Relaxed surfaces of Ca3Ni4As4 (Immm)

Miller indices refer to the conventional cell with roughly a = 4.1 Å, b = 4.1 Å, c = 23.9 Å. A slab's termination, or an adsorbate's site, needn't be the most stable one. Unless it was free, the lattice is the bulk crystal's, which may come from another functional.

A (001) slab (8 As, 6 Ca and 8 Ni atoms), relaxed in r2SCAN:
22
Lattice="4.035 0 0 0 8.1365 0 0 0 26.8662" pbc="T T F"
Ca 0 0.009 7.887
As 2.018 1.957 8.817
As 2.018 6.187 8.82
Ni 0 2.081 9.863
Ni 0 6.066 9.858
Ca 2.018 4.073 10.93
Ca 2.018 0.002 11.091
As 0 2.04 12.168
As 0 6.105 12.169
Ni 0 0.025 13.415
Ni 0 4.058 13.404
Ni 2.018 2.044 13.462
Ni 2.018 6.078 13.451
As 2.018 4.062 14.698
As 2.018 8.134 14.697
Ca 0 6.101 15.775
Ca 0 2.03 15.936
Ni 2.018 0.036 17.008
Ni 2.018 4.021 17.003
As 0 4.145 18.049
As 0 8.052 18.046
Ca 2.018 6.094 18.979

A (001) slab with C added as an adsorbate (16 As, 1 C, 12 Ca and 16 Ni atoms), relaxed in r2SCAN with the first 26 atoms held:
45
Lattice="8.07 0 0 0 8.1365 0 0 0 26.8662" pbc="T T F"
Ca 0 0.009 6.637
Ca 4.035 0.009 6.637
As 2.018 1.957 7.567
As 6.053 1.957 7.567
As 2.018 6.187 7.57
As 6.053 6.187 7.57
Ni 0 2.081 8.613
Ni 4.035 2.081 8.613
Ni 0 6.066 8.608
Ni 4.035 6.066 8.608
Ca 2.018 4.073 9.68
Ca 6.053 4.073 9.68
Ca 2.018 0.002 9.841
Ca 6.053 0.002 9.841
As 0 2.04 10.918
As 4.035 2.04 10.918
As 0 6.105 10.919
As 4.035 6.105 10.919
Ni 0 0.025 12.165
Ni 4.035 0.025 12.165
Ni 2.018 2.044 12.212
Ni 6.053 2.044 12.212
Ni 0 4.058 12.154
Ni 4.035 4.058 12.154
Ni 2.018 6.078 12.201
Ni 6.053 6.078 12.201
As 6.053 4.071 13.449
As 6.053 8.126 13.443
As 2.018 0.025 13.452
As 2.018 4.039 13.453
Ca 0.014 6.102 14.516
Ca 4.021 6.102 14.516
Ca 4.125 2.035 14.642
Ca 7.98 2.035 14.642
Ni 6.053 4.078 15.769
Ni 6.053 8.133 15.773
Ni 2.018 0.348 15.923
Ni 2.018 3.727 15.919
C 2.018 2.039 16.025
As 4.066 4.281 16.861
As 8.039 4.281 16.861
As 4.067 7.934 16.851
As 8.038 7.934 16.851
Ca 2.018 6.105 17.838
Ca 6.053 6.098 17.896

A (001) slab with C added as an adsorbate (16 As, 1 C, 12 Ca and 16 Ni atoms), relaxed in r2SCAN with the first 26 atoms held:
45
Lattice="8.07 0 0 0 8.1365 0 0 0 26.8662" pbc="T T F"
Ca 0 0.009 6.637
Ca 4.035 0.009 6.637
As 2.018 1.957 7.567
As 6.053 1.957 7.567
As 2.018 6.187 7.57
As 6.053 6.187 7.57
Ni 0 2.081 8.613
Ni 4.035 2.081 8.613
Ni 0 6.066 8.608
Ni 4.035 6.066 8.608
Ca 2.018 4.073 9.68
Ca 6.053 4.073 9.68
Ca 2.018 0.002 9.841
Ca 6.053 0.002 9.841
As 0 2.04 10.918
As 4.035 2.04 10.918
As 0 6.105 10.919
As 4.035 6.105 10.919
Ni 0 0.025 12.165
Ni 4.035 0.025 12.165
Ni 2.018 2.044 12.212
Ni 6.053 2.044 12.212
Ni 0 4.058 12.154
Ni 4.035 4.058 12.154
Ni 2.018 6.078 12.201
Ni 6.053 6.078 12.201
As 2.023 4.057 13.367
As 6.048 8.13 13.447
As 2.007 0.005 13.458
As 6.057 4.069 13.463
Ca 0.007 6.031 14.543
Ca 4.073 2.086 14.605
Ca 4.026 6.13 14.574
Ca 8.066 2.047 14.694
Ni 6.052 0.004 15.746
Ni 1.922 0.216 15.832
Ni 6.118 3.993 15.795
Ni 2.157 3.013 16.687
C 2.862 1.412 16.761
As 8.008 7.881 16.844
As 4.11 4.218 16.892
As 4.133 0.024 17.013
As 0.061 4.049 16.958
Ca 2.036 6.041 17.736
Ca 6.136 5.977 17.863

A (001) slab (16 As, 12 Ca and 16 Ni atoms), relaxed in r2SCAN with the first 26 atoms held:
44
Lattice="8.07 0 0 0 8.1365 0 0 0 26.8662" pbc="T T F"
Ca 0 0.009 6.637
Ca 4.035 0.009 6.637
As 2.018 1.957 7.567
As 6.053 1.957 7.567
As 2.018 6.187 7.57
As 6.053 6.187 7.57
Ni 0 2.081 8.613
Ni 4.035 2.081 8.613
Ni 0 6.066 8.608
Ni 4.035 6.066 8.608
Ca 2.018 4.073 9.68
Ca 6.053 4.073 9.68
Ca 2.018 0.002 9.841
Ca 6.053 0.002 9.841
As 0 2.04 10.918
As 4.035 2.04 10.918
As 0 6.105 10.919
As 4.035 6.105 10.919
Ni 0 0.025 12.165
Ni 4.035 0.025 12.165
Ni 2.018 2.044 12.212
Ni 6.053 2.044 12.212
Ni 0 4.058 12.154
Ni 4.035 4.058 12.154
Ni 2.018 6.078 12.201
Ni 6.053 6.078 12.201
As 2.018 4.063 13.449
As 6.053 4.062 13.449
As 2.018 8.133 13.448
As 6.053 8.133 13.449
Ca 0 6.1 14.524
Ca 4.035 6.1 14.524
Ca 0 2.028 14.688
Ca 4.035 2.028 14.688
Ni 2.018 0.033 15.76
Ni 6.053 0.035 15.762
Ni 2.018 4.016 15.753
Ni 6.053 4.019 15.755
As 0 4.146 16.799
As 4.035 4.146 16.799
As 0.001 8.048 16.797
As 4.034 8.048 16.797
Ca 2.018 6.09 17.734
Ca 6.053 6.092 17.731
